Relaxed surfaces of HgSnK2S4 (I-42m)

Miller indices refer to the conventional cell with roughly a = 7.8 Å, c = 6.8 Å. A slab's termination, or an adsorbate's site, needn't be the most stable one. Unless it was free, the lattice is the bulk crystal's, which may come from another functional.

A (110) slab (3 Hg, 6 K, 12 S and 3 Sn atoms), relaxed in r2SCAN+rVV10:
24
Lattice="6.4119 0 0 -2.8251 5.756 0 0 0 31.8855" pbc="T T F"
K -0.293 4.18 8.179
S 0.708 1.156 8.474
Hg 2.382 2.152 10.054
Sn 6.177 0.11 10.491
S 4.262 3.605 10.525
S 1.017 5.576 10.542
S 0.785 1.424 12.203
K -0.523 4.409 13.177
K 4.112 1.536 13.291
S 2.591 4.284 14.085
Hg 0.004 0.07 15.943
S 2.523 0.684 15.943
S -0.624 2.635 15.943
Sn 1.762 2.983 15.943
S 2.591 4.284 17.8
K 4.112 1.536 18.594
K -0.523 4.409 18.708
S 0.785 1.424 19.682
S 1.017 5.576 21.344
Sn 6.177 0.11 21.395
S 4.262 3.605 21.36
Hg 2.382 2.152 21.832
S 0.708 1.156 23.412
K -0.293 4.18 23.707

A (101) slab (6 Hg, 12 K, 24 S and 6 Sn atoms), relaxed in r2SCAN+rVV10 with the first 24 atoms held:
48
Lattice="7.6959 0 0 0 10.2579 0 0 0 30.8247" pbc="T T F"
S 5.16 2.848 12.353
S 1.312 7.977 12.353
K 0 0.645 12.868
Hg 3.848 0.645 12.868
Hg 0 5.774 12.868
K 3.848 5.774 12.868
S 1.312 3.571 13.383
S 5.16 8.7 13.383
S 2.536 0.411 15.119
S 6.384 5.54 15.119
Sn 0 3.532 15.412
K 3.848 3.532 15.412
K 0 8.661 15.412
Sn 3.848 8.661 15.412
S 6.384 1.524 15.706
S 2.536 6.653 15.706
S 1.312 3.493 17.441
S 5.16 8.622 17.441
Hg 0 1.29 17.956
K 3.848 1.29 17.956
K 0 6.419 17.956
Hg 3.848 6.419 17.956
S 5.16 4.216 18.471
S 1.312 9.345 18.471
K 0.196 5.314 7.826
S 5.811 2.582 8.247
S 0.626 8.603 8.195
Hg 6.965 0.443 8.354
S 2.839 4.722 9.614
K 3.545 8.05 9.94
Sn 4.103 2.783 10.144
S 2.622 0.899 10.519
Sn 7.497 8.077 10.462
K 0.268 3.086 10.572
S 6.422 5.933 10.559
S 5.959 9.859 10.589
S 2.111 2.334 20.236
S 6.47 1.035 20.305
S 2.574 6.26 20.266
K 4.116 9.106 20.253
Sn 3.649 4.115 20.363
Sn 0.255 9.409 20.681
K 7.393 4.142 20.884
S 6.687 7.471 21.211
Hg 3.117 1.492 22.471
S 4.474 3.589 22.63
S 1.963 9.61 22.578
K 4.044 6.878 22.999

A (201) slab (7 Hg, 14 K, 28 S and 7 Sn atoms), relaxed in r2SCAN+rVV10:
56
Lattice="7.6959 0 0 0 15.5953 0 0 0 26.3556" pbc="T T F"
K 2.135 9.219 7.449
S 5.866 14.463 7.774
S 5.363 6.286 7.898
K 3.496 1.435 8.087
S 4.792 10.897 8.186
Hg 5.3 8.625 8.424
S 6.346 2.696 8.557
Hg 6.799 12.47 8.877
Sn 6.907 0.53 9.136
S 2.474 3.869 9.528
S 1.145 11.216 9.49
K 3.446 13.504 9.739
Sn 3.907 5.776 9.794
K 0.062 5.869 9.889
S 1.279 0.146 10.125
S 2.61 7.731 10.13
S 5.113 0.625 11.211
S 6.365 8.51 11.169
K 3.831 10.503 11.37
Sn 7.598 10.563 11.478
K 7.672 2.887 11.556
Hg 3.728 2.984 11.65
S 5.196 5.076 11.734
S 6.272 12.506 11.803
S 2.576 13.412 12.814
S 1.333 5.321 13.054
Hg 0.143 7.596 13.178
K 3.821 7.596 13.178
K 0.018 15.393 13.178
Sn 3.904 15.393 13.178
S 1.333 9.87 13.302
S 2.576 1.779 13.542
S 6.272 2.685 14.553
S 5.196 10.115 14.621
Hg 3.728 12.207 14.706
K 7.672 12.304 14.8
Sn 7.598 4.629 14.878
K 3.831 4.688 14.985
S 5.113 14.566 15.145
S 6.365 6.681 15.187
S 2.61 7.461 16.226
S 1.279 15.045 16.23
K 0.062 9.322 16.466
K 3.446 1.687 16.617
Sn 3.907 9.415 16.561
S 2.474 11.322 16.827
S 1.145 3.975 16.866
Sn 6.907 14.661 17.219
Hg 6.799 2.721 17.478
S 6.346 12.495 17.798
Hg 5.3 6.566 17.932
S 4.792 4.294 18.169
K 3.496 13.756 18.269
S 5.363 8.905 18.458
S 5.866 0.729 18.582
K 2.135 5.972 18.907

A (100) slab (3 Hg, 6 K, 12 S and 3 Sn atoms), relaxed in r2SCAN+rVV10:
24
Lattice="6.7821 0 0 0 7.6959 0 0 0 25.8808" pbc="T T F"
S 1.883 1.396 7.796
S 4.899 6.299 7.796
Hg 0 0 8.705
Sn 3.391 0 9.076
K 0 3.848 9.096
K 3.391 3.848 9.341
S 4.985 1.316 10.319
S 1.797 6.38 10.319
S 1.543 2.526 11.64
S 5.239 5.17 11.64
K 0 0 12.94
K 3.391 0 12.94
Sn 0 3.848 12.94
Hg 3.391 3.848 12.94
S 5.239 2.526 14.241
S 1.543 5.17 14.241
S 1.797 1.316 15.562
S 4.985 6.38 15.562
K 3.391 3.848 16.54
Sn 3.391 0 16.805
K 0 3.848 16.784
Hg 0 0 17.176
S 4.899 1.396 18.085
S 1.883 6.299 18.085

A (213) slab (6 Hg, 12 K, 24 S and 6 Sn atoms), relaxed in r2SCAN+rVV10 with the first 19 atoms held:
48
Lattice="6.4119 0 0 -1.7934 16.5773 0 0 0 26.924" pbc="T T F"
Hg 1.793 4.86 11.559
K 4.103 13.148 11.559
S 0.819 14.022 11.586
S 4.343 4.758 12.133
S 2.612 1.1 12.23
S -0.601 10.276 12.177
K 5.896 1.93 12.504
Sn 1.793 10.219 12.504
K -0.516 7.289 13.449
Hg 1.793 15.578 13.449
S 2.612 8.163 13.475
S 4.343 15.477 14.022
S 1.193 4.418 14.066
S 2.612 11.819 14.12
Sn 3.587 4.36 14.393
K -0.516 12.649 14.393
K 1.278 1.43 15.338
Hg 3.587 9.719 15.338
S 4.405 2.304 15.365
S -0.875 12.089 7.779
K 2.19 13.067 8.244
S 3.984 5.335 8.251
S 0.953 16.032 8.326
Hg -1.111 14.402 8.397
K 3.876 2.237 9.125
Sn -0.469 5.167 9.375
S 0.739 3.192 9.779
Hg -0.239 11.152 9.913
S 4.162 15.939 10.025
S 2.48 10.646 10.231
S 0.671 6.954 10.388
K 3.763 7.83 10.35
Sn 0.123 16.084 10.605
S 1.203 15.107 15.922
S -0.39 9.353 16.045
S 4.533 5.873 16.06
K 1.335 6.479 16.395
Sn 3.642 15.037 16.363
Hg 5.893 3.303 17.072
S 4.315 12.899 17.1
K 1.263 12.069 17.401
Sn 4.815 8.018 17.645
S 6.007 0.257 17.809
S 2.655 8.963 17.753
S 1.568 3.737 18.006
K 2.833 0.756 18.312
S 5.657 6.885 19.453
K 2.371 6.184 19.777

A (314) slab (8 Hg, 16 K, 32 S and 8 Sn atoms), relaxed in r2SCAN+rVV10 with the first 25 atoms held:
64
Lattice="6.4119 0 0 2.8251 22.5156 0 0 0 27.4851" pbc="T T F"
S 4.018 15.868 11.632
Hg 1.793 4.525 11.954
Sn 6.412 15.783 11.954
S 2.612 0.723 12.307
S 4.343 4.376 12.517
K 5.896 1.527 12.649
K 4.103 12.785 12.649
S 7.231 13.653 12.749
S 5.811 9.871 13.024
Sn 1.793 9.786 13.345
Hg 6.412 21.044 13.345
S 7.231 17.242 13.698
S 8.962 20.895 13.908
K 5.896 6.788 14.04
K 4.103 18.046 14.04
S 2.612 7.656 14.14
S 1.193 3.874 14.415
Sn 3.587 3.79 14.736
Hg 8.205 15.047 14.736
S 2.612 11.245 15.089
S 4.343 14.898 15.299
K 1.278 0.791 15.431
K 5.896 12.049 15.431
S 4.405 1.659 15.532
S 5.811 20.393 15.806
S 3.462 18.058 7.419
K 6.528 18.71 7.992
S 5.518 21.772 8.312
Hg 3.222 20.247 8.356
S 3.981 5.226 8.712
K 3.865 2.041 9.202
S 5.434 12.623 9.311
K 2.118 13.21 9.481
Hg 3.709 16.882 9.498
Sn 5.959 4.992 9.784
S 7.316 16.36 9.817
S 0.748 2.986 10.053
S 8.749 21.779 10.057
Sn 4.743 21.724 10.58
K 3.816 7.688 10.917
Hg 5.996 11.014 10.854
S 7.106 6.677 10.957
S 2.572 10.448 11.22
S 5.311 19.55 11.421
K 8.422 18.978 11.479
Hg 3.376 9.112 16.183
Sn 8.25 20.273 16.205
S 4.477 5.116 16.629
S 5.979 8.754 16.667
S 2.568 18.118 16.809
K 5.951 17.328 16.949
Sn 3.312 13.634 17.047
K 1.325 5.6 17.175
S 7.474 14.248 17.202
Hg 5.874 2.338 17.346
S 8.78 21.92 17.842
Sn 4.885 7.311 18.227
S 4.303 12.098 18.406
K 5.533 22.201 18.42
S 2.691 8.16 18.466
S 1.345 2.708 18.641
K 7.56 10.934 18.582
K 3.873 3.995 19.734
S 6 6.201 19.884

A (312) slab (6 Hg, 12 K, 24 S and 6 Sn atoms), relaxed in r2SCAN+rVV10 with the first 18 atoms held:
48
Lattice="6.4119 0 0 0.7617 15.8424 0 0 0 27.4231" pbc="T T F"
K 4.103 6.653 11.734
K 1.278 14.575 11.734
S 0.757 2.071 12.323
S 4.405 15.078 12.449
Hg 4.619 1.647 12.723
Sn 1.793 9.568 12.723
S 5.811 9.327 12.951
S 2.612 11.798 13.169
K 2.309 4.562 13.712
K 5.896 12.483 13.712
S 2.55 7.9 14.3
S 5.437 5.065 14.426
Hg 6.412 7.477 14.7
Sn 3.587 15.398 14.7
S 1.193 15.157 14.928
S 3.644 1.786 15.146
K 0.516 2.471 15.689
K 4.103 10.392 15.689
K 4.167 3.551 7.609
S 4.032 6.558 8.007
S 0.793 3.337 8.444
S 2.82 13.644 8.965
S 5.308 0.057 9.156
Hg 2.148 6.044 9.219
K 5.688 8.825 9.473
Sn 5.085 13.892 9.651
K 2.275 0.99 9.75
Hg 2.516 11.528 10.032
S 2.443 9.17 10.401
S 6.033 11.943 10.455
Sn 6.399 3.664 10.642
S 4.004 3.475 10.955
S 0.701 5.935 11.169
Hg 1.848 12.961 16.05
S 4.284 13.664 16.267
S 0.648 10.975 16.702
Sn 4.833 5.401 16.77
S 2.414 5.163 16.943
S 5.424 7.733 17.082
K 2.129 8.166 17.919
S 5.759 3.875 18.259
Sn 5.743 12.167 18.348
Hg 2.435 3.324 18.5
S 3.775 11.119 18.861
S 6.592 14.004 19.418
K 3.257 14.374 19.444
S 2.328 1.522 19.929
K 5.517 1.417 19.983

A (001) slab (8 Hg, 16 K, 32 S and 8 Sn atoms), relaxed in r2SCAN+rVV10 with the first 24 atoms held:
64
Lattice="7.6959 0 0 0 15.3919 0 0 0 29.1241" pbc="T T F"
Sn 0 0 13.014
K 3.848 0 13.014
K 0 3.848 13.014
Hg 3.848 3.848 13.014
Sn 0 7.696 13.014
K 3.848 7.696 13.014
K 0 11.544 13.014
Hg 3.848 11.544 13.014
S 1.312 1.312 14.562
S 6.384 6.384 14.562
S 1.312 9.008 14.562
S 6.384 14.079 14.562
S 5.16 2.536 14.857
S 2.536 5.16 14.857
S 5.16 10.231 14.857
S 2.536 12.856 14.857
Hg 0 0 16.405
K 3.848 0 16.405
K 0 3.848 16.405
Sn 3.848 3.848 16.405
Hg 0 7.696 16.405
K 3.848 7.696 16.405
K 0 11.544 16.405
Sn 3.848 11.544 16.405
S 7.177 1.499 7.806
S 7.177 9.195 7.806
S 5.259 2.287 7.927
S 5.259 9.983 7.927
S 2.886 5.013 8.03
S 2.886 12.708 8.03
K 0.204 4.142 9.279
K 0.204 11.838 9.279
K 3.972 7.56 9.426
K 3.972 15.256 9.426
Sn 4.058 3.814 9.622
Sn 4.058 11.51 9.622
Hg 0.135 0.252 9.732
Hg 0.135 7.948 9.732
S 2.643 2.504 11.114
S 2.643 10.2 11.114
S 5.331 5.13 11.197
S 5.331 12.826 11.197
S 1.305 6.486 11.335
S 1.305 14.182 11.335
S 6.293 1.359 11.637
S 6.293 9.055 11.637
S 2.486 2.492 17.808
S 2.486 10.188 17.808
S 5.08 5.106 18.168
S 5.08 12.802 18.168
S 6.234 1.194 18.283
S 1.202 6.216 18.268
S 6.234 8.89 18.283
S 1.202 13.912 18.268
Sn 6.756 6.741 19.208
Sn 6.756 14.437 19.208
K 3.473 0.101 20.054
K 0.194 3.467 20.055
K 3.473 7.797 20.054
K 0.194 11.163 20.055
Hg 3.839 3.638 20.75
Hg 3.839 11.333 20.75
S 6.264 6.211 21.388
S 6.264 13.907 21.388
